Relaxed crystal structures

B4C (Cm), relaxed in r2SCAN:
{"group": "Cm", "cell": {"a": 8.753, "b": 5.594, "c": 5.045, "beta": 118.8}, "sites": [["C", "2a", 0.994, 0, 0.32], ["B", "2a", 0.0052, 0, 0.6576], ["B", "4b", 0.1656, 0.1625, 0.9904], ["B", "4b", 0.8338, 0.161, 0.0103], ["B", "2a", 0.1905, 0, 0.3144], ["B", "2a", 0.807, 0, 0.6832], ["B", "4b", 0.9395, 0.2543, 0.8002], ["B", "4b", 0.0577, 0.2567, 0.1958], ["C", "2a", 0.3728, 0, 0.6134], ["C", "2a", 0.6176, 0, 0.3911], ["B", "2a", 0.4965, 0, 0.506]]}

B5C2 (C2), relaxed in r2SCAN:
{"group": "C2", "cell": {"a": 7.994, "b": 5.45, "c": 4.928, "beta": 116.73}, "sites": [["B", "4c", 0.007, 0, 0.6713], ["C", "4c", 0.1632, 0.1641, 0.9981], ["B", "4c", 0.173, 0.8308, 0.9946], ["B", "4c", 0.2091, 0.0018, 0.3144], ["B", "4c", 0.9467, 0.2664, 0.79], ["B", "4c", 0.9451, 0.7362, 0.7938], ["C", "4c", 0.4188, 0.002, 0.5791]]}

B5C2 (C2/c), relaxed in r2SCAN:
{"group": "C2/c", "cell": {"a": 9.494, "b": 5.448, "c": 9.852, "beta": 131.23}, "sites": [["B", "8f", 0.0071, 0.0013, 0.1714], ["C", "8f", 0.1628, 0.1635, 0.1638], ["B", "8f", 0.174, 0.8314, 0.1767], ["B", "8f", 0.2089, 0.0017, 0.0515], ["B", "8f", 0.9448, 0.266, 0.048], ["B", "8f", 0.9471, 0.7357, 0.0518], ["C", "8f", 0.4187, 0, 0.6292]]}

B17C5 (C2), relaxed in r2SCAN:
{"group": "C2", "cell": {"a": 9.622, "b": 5.537, "c": 11.719, "beta": 91.2}, "sites": [["C", "4c", 0.0534, 0.157, 0.1117], ["B", "4c", 0.0557, 0.8392, 0.1175], ["B", "4c", 0.8936, 0.0014, 0.1174], ["B", "4c", 0.1712, 0.0015, 0.0269], ["B", "4c", 0.914, 0.2585, 0.0261], ["B", "4c", 0.9162, 0.7489, 0.0255], ["C", "4c", 0.3356, 1.0039, 0.052], ["B", "4c", 0.3356, 0.9957, 0.1752], ["C", "4c", 0.3322, 0.9815, 0.2955], ["B", "4c", 0.6104, 0.8222, 0.2224], ["B", "4c", 0.6116, 0.156, 0.2274], ["B", "4c", 0.7762, 0.9906, 0.2273], ["B", "4c", 0.4977, 0.9838, 0.3135], ["B", "4c", 0.7513, 0.2396, 0.3184], ["B", "4c", 0.751, 0.7293, 0.3142], ["B", "4c", 0.8426, 0.9828, 0.3748], ["B", "4c", 0.579, 0.2477, 0.3744], ["B", "4c", 0.5792, 0.7195, 0.3715], ["C", "4c", 0.7193, 0.1386, 0.4494], ["B", "4c", 0.722, 0.8163, 0.4539], ["B", "4c", 0.5619, 0.9819, 0.4522], ["C", "4c", 0.0004, 0.9842, 0.4239]]}

B17C5 (P1), relaxed in r2SCAN:
{"group": "P1", "cell": {"a": 5.546, "b": 5.537, "c": 11.727, "alpha": 88.81, "beta": 91.61, "gamma": 119.84}, "sites": [["B", "1a", 0.108, 0.216, 0.116], ["C", "1a", 0.1038, 0.8975, 0.1133], ["B", "1a", 0.7848, 0.8935, 0.1168], ["B", "1a", 0.8875, 0.7804, 0.8836], ["B", "1a", 0.8852, 0.1071, 0.8785], ["B", "1a", 0.2124, 0.1053, 0.883], ["B", "1a", 0.8262, 0.6585, 0.0274], ["B", "1a", 0.8282, 0.1701, 0.0225], ["B", "1a", 0.3402, 0.1723, 0.0269], ["B", "1a", 0.1658, 0.3392, 0.9719], ["B", "1a", 0.1667, 0.8297, 0.9773], ["B", "1a", 0.6569, 0.8304, 0.9725], ["C", "1a", 0.6679, 0.3313, 0.0526], ["B", "1a", 0.6685, 0.3349, 0.1746], ["C", "1a", 0.662, 0.3375, 0.2955], ["B", "1a", 0.2204, 0.4503, 0.2264], ["B", "1a", 0.2179, 0.7836, 0.223], ["B", "1a", 0.5504, 0.781, 0.2273], ["B", "1a", 0.5001, 0.0115, 0.315], ["B", "1a", 0.4998, 0.5004, 0.3174], ["B", "1a", 0.9925, 0.5019, 0.3136], ["B", "1a", 0.1572, 0.3206, 0.3737], ["B", "1a", 0.1542, 0.847, 0.3724], ["B", "1a", 0.6821, 0.8448, 0.3748], ["C", "1a", 0.4351, 0.8769, 0.4478], ["B", "1a", 0.4412, 0.5573, 0.4552], ["B", "1a", 0.1215, 0.5639, 0.452], ["C", "1a", -0.0021, 0.003, 0.424], ["C", "1a", -0.0028, -0.0056, 0.5779], ["B", "1a", 0.5523, 0.1089, 0.5443], ["C", "1a", 0.5582, 0.4343, 0.5521], ["B", "1a", 0.8738, 0.4357, 0.5473], ["B", "1a", 0.8386, 0.677, 0.6272], ["B", "1a", 0.8387, 0.1505, 0.6249], ["B", "1a", 0.3136, 0.1507, 0.6259], ["B", "1a", 0.4953, 0.9837, 0.6844], ["B", "1a", 0.4954, 0.4941, 0.6839], ["B", "1a", 0.0027, 0.4918, 0.6859], ["B", "1a", 0.7748, 0.5426, 0.7741], ["C", "1a", 0.7711, 0.2175, 0.7687], ["B", "1a", 0.4478, 0.2148, 0.7733], ["C", "1a", 0.3333, 0.6546, 0.7104], ["B", "1a", 0.332, 0.661, 0.8327], ["C", "1a", 0.327, 0.6692, 0.9536]]}

B46C13 (P1), relaxed in r2SCAN:
{"group": "P1", "cell": {"a": 5.555, "b": 5.549, "c": 15.961, "alpha": 98.63, "beta": 81.68, "gamma": 119.84}, "sites": [["B", "1a", 0.079, 0.245, 0.0864], ["C", "1a", 0.0756, 0.9261, 0.0842], ["B", "1a", 0.7559, 0.9229, 0.0869], ["B", "1a", 0.9166, 0.7542, 0.9126], ["B", "1a", 0.9157, 0.0803, 0.9095], ["B", "1a", 0.2418, 0.0794, 0.9126], ["B", "1a", 0.8196, 0.6667, 0.02], ["B", "1a", 0.8227, 0.177, 0.0169], ["B", "1a", 0.3334, 0.1801, 0.0198], ["B", "1a", 0.1728, 0.3341, 0.9792], ["B", "1a", 0.1725, 0.8258, 0.9826], ["B", "1a", 0.6639, 0.8255, 0.9794], ["C", "1a", 0.6549, 0.3457, 0.0389], ["B", "1a", 0.625, 0.3787, 0.1298], ["C", "1a", 0.5885, 0.4098, 0.22], ["B", "1a", 0.1642, 0.5062, 0.1685], ["B", "1a", 0.1625, 0.8384, 0.1659], ["B", "1a", 0.4938, 0.8369, 0.1691], ["B", "1a", 0.4218, 0.0886, 0.2344], ["B", "1a", 0.4208, 0.5781, 0.2363], ["B", "1a", 0.9145, 0.5788, 0.2335], ["B", "1a", 0.0642, 0.4122, 0.2783], ["B", "1a", 0.0616, 0.9379, 0.2772], ["B", "1a", 0.5887, 0.9363, 0.2791], ["C", "1a", 0.3235, 0.9861, 0.3335], ["B", "1a", 0.3279, 0.6683, 0.339], ["B", "1a", 0.0091, 0.6743, 0.3366], ["C", "1a", 0.8924, 0.1065, 0.3156], ["C", "1a", 0.8532, 0.135, 0.4304], ["B", "1a", 0.4169, 0.2415, 0.4053], ["C", "1a", 0.4208, 0.5686, 0.4111], ["B", "1a", 0.7374, 0.5689, 0.4075], ["B", "1a", 0.6824, 0.8294, 0.4671], ["B", "1a", 0.6832, 0.3026, 0.4654], ["B", "1a", 0.1578, 0.303, 0.4662], ["B", "1a", 0.3249, 0.1502, 0.5098], ["B", "1a", 0.3251, 0.6602, 0.5093], ["B", "1a", 0.8318, 0.6584, 0.5109], ["B", "1a", 0.5819, 0.7304, 0.5765], ["C", "1a", 0.5796, 0.4043, 0.5726], ["B", "1a", 0.2553, 0.4028, 0.576], ["C", "1a", 0.1566, 0.8273, 0.529], ["B", "1a", 0.1245, 0.8631, 0.6201], ["C", "1a", 0.0893, 0.9002, 0.7103], ["B", "1a", 0.8298, 0.4862, 0.8316], ["C", "1a", 0.8261, 0.1669, 0.8289], ["B", "1a", 0.5071, 0.1635, 0.8317], ["B", "1a", 0.6674, 0.9946, 0.658], ["B", "1a", 0.6665, 0.3202, 0.6543], ["B", "1a", 0.9925, 0.3195, 0.6576], ["B", "1a", 0.57, 0.9066, 0.7651], ["B", "1a", 0.5735, 0.4175, 0.7618], ["B", "1a", 0.0842, 0.4209, 0.7649], ["B", "1a", 0.9236, 0.5748, 0.724], ["B", "1a", 0.9231, 0.0664, 0.7277], ["B", "1a", 0.4147, 0.0659, 0.7243], ["C", "1a", 0.4055, 0.5855, 0.7844], ["B", "1a", 0.3739, 0.6202, 0.8755], ["C", "1a", 0.3385, 0.6596, 0.9656]]}

B5C2 (Pnma), relaxed in r2SCAN:
{"group": "Pnma", "cell": {"a": 5.451, "b": 9.772, "c": 7.599}, "sites": [["B", "8d", 0.0016, 0.1669, 0.9592], ["B", "8d", -0.0019, 0.0994, 0.1776], ["B", "8d", 0.2635, 0.0872, 0.0463], ["B", "8d", 0.7358, 0.0891, 0.0434], ["C", "8d", 0.1602, 0.0528, 0.8402], ["B", "8d", 0.8326, 0.0557, 0.8287], ["C", "8d", -0.001, 0.1657, 0.3747]]}

B46C13 (P1), relaxed in r2SCAN:
{"group": "P1", "cell": {"a": 4.995, "b": 5.13, "c": 20.429, "alpha": 65.88, "beta": 66.62, "gamma": 66.59}, "sites": [["C", "1a", 0.322, 0.006, 0.0015], ["B", "1a", 0.6543, 0.9983, 1.0006], ["B", "1a", -0.006, 0.3406, 0.0028], ["B", "1a", 0.98, 0.6806, 1.0012], ["B", "1a", 0.0075, 0.0171, 0.0833], ["C", "1a", -0.0029, 0.0112, 0.9225], ["B", "1a", 0.6772, 0.2, 0.0495], ["B", "1a", 0.3106, 0.7982, 0.9498], ["B", "1a", 0.1937, 0.6936, 0.0501], ["B", "1a", 0.7882, 0.3218, 0.9501], ["B", "1a", 0.2116, 0.2231, 0.9244], ["B", "1a", 0.798, 0.8151, 0.0811], ["C", "1a", 0.3851, 0.3902, 0.0971], ["B", "1a", 0.4999, 0.5094, 0.1292], ["C", "1a", 0.6114, 0.6366, 0.1596], ["C", "1a", 0.3179, 0.0178, 0.2555], ["B", "1a", 0.655, 0.0043, 0.2527], ["B", "1a", 0.0094, 0.3377, 0.2553], ["B", "1a", -0.0129, 0.6823, 0.2532], ["B", "1a", 0.0095, 0.0187, 0.3368], ["B", "1a", -0.0136, 0.0045, 0.1712], ["B", "1a", 0.6813, 0.205, 0.3027], ["B", "1a", 0.3114, 0.8193, 0.2059], ["B", "1a", 0.1941, 0.697, 0.3042], ["B", "1a", 0.7975, 0.3241, 0.2051], ["B", "1a", 0.1922, 0.2086, 0.1746], ["B", "1a", 0.798, 0.8177, 0.3336], ["C", "1a", 0.3897, 0.3955, 0.3503], ["B", "1a", 0.5042, 0.5161, 0.3822], ["C", "1a", 0.6135, 0.6424, 0.4132], ["C", "1a", 0.3208, 0.024, 0.5088], ["B", "1a", 0.6579, 0.0105, 0.506], ["B", "1a", 0.0124, 0.344, 0.5085], ["B", "1a", -0.0099, 0.6885, 0.5064], ["B", "1a", 0.0124, 0.0249, 0.59], ["B", "1a", -0.0109, 0.0107, 0.4244], ["B", "1a", 0.684, 0.2111, 0.5561], ["B", "1a", 0.3142, 0.8254, 0.4593], ["B", "1a", 0.1969, 0.703, 0.5576], ["B", "1a", 0.8003, 0.3303, 0.4584], ["B", "1a", 0.1956, 0.2146, 0.4278], ["B", "1a", 0.8014, 0.8238, 0.5868], ["C", "1a", 0.3915, 0.401, 0.6039], ["B", "1a", 0.5075, 0.5215, 0.6355], ["C", "1a", 0.6181, 0.6479, 0.6663], ["C", "1a", 0.3207, 0.0269, 0.7621], ["B", "1a", 0.6562, 0.0192, 0.7591], ["B", "1a", 0.0151, 0.3446, 0.7622], ["B", "1a", 0.0004, 0.6888, 0.7587], ["B", "1a", 0.0002, 0.0166, 0.8434], ["B", "1a", -0.0083, 0.0146, 0.6776], ["B", "1a", 0.6827, 0.2238, 0.8112], ["B", "1a", 0.3181, 0.8296, 0.7124], ["B", "1a", 0.2072, 0.7039, 0.8117], ["B", "1a", 0.8018, 0.3352, 0.7121], ["B", "1a", 0.1966, 0.2175, 0.6809], ["B", "1a", 0.7883, 0.8094, 0.8377], ["C", "1a", 0.4162, 0.4323, 0.8604], ["C", "1a", 0.5808, 0.5938, 0.9017]]}
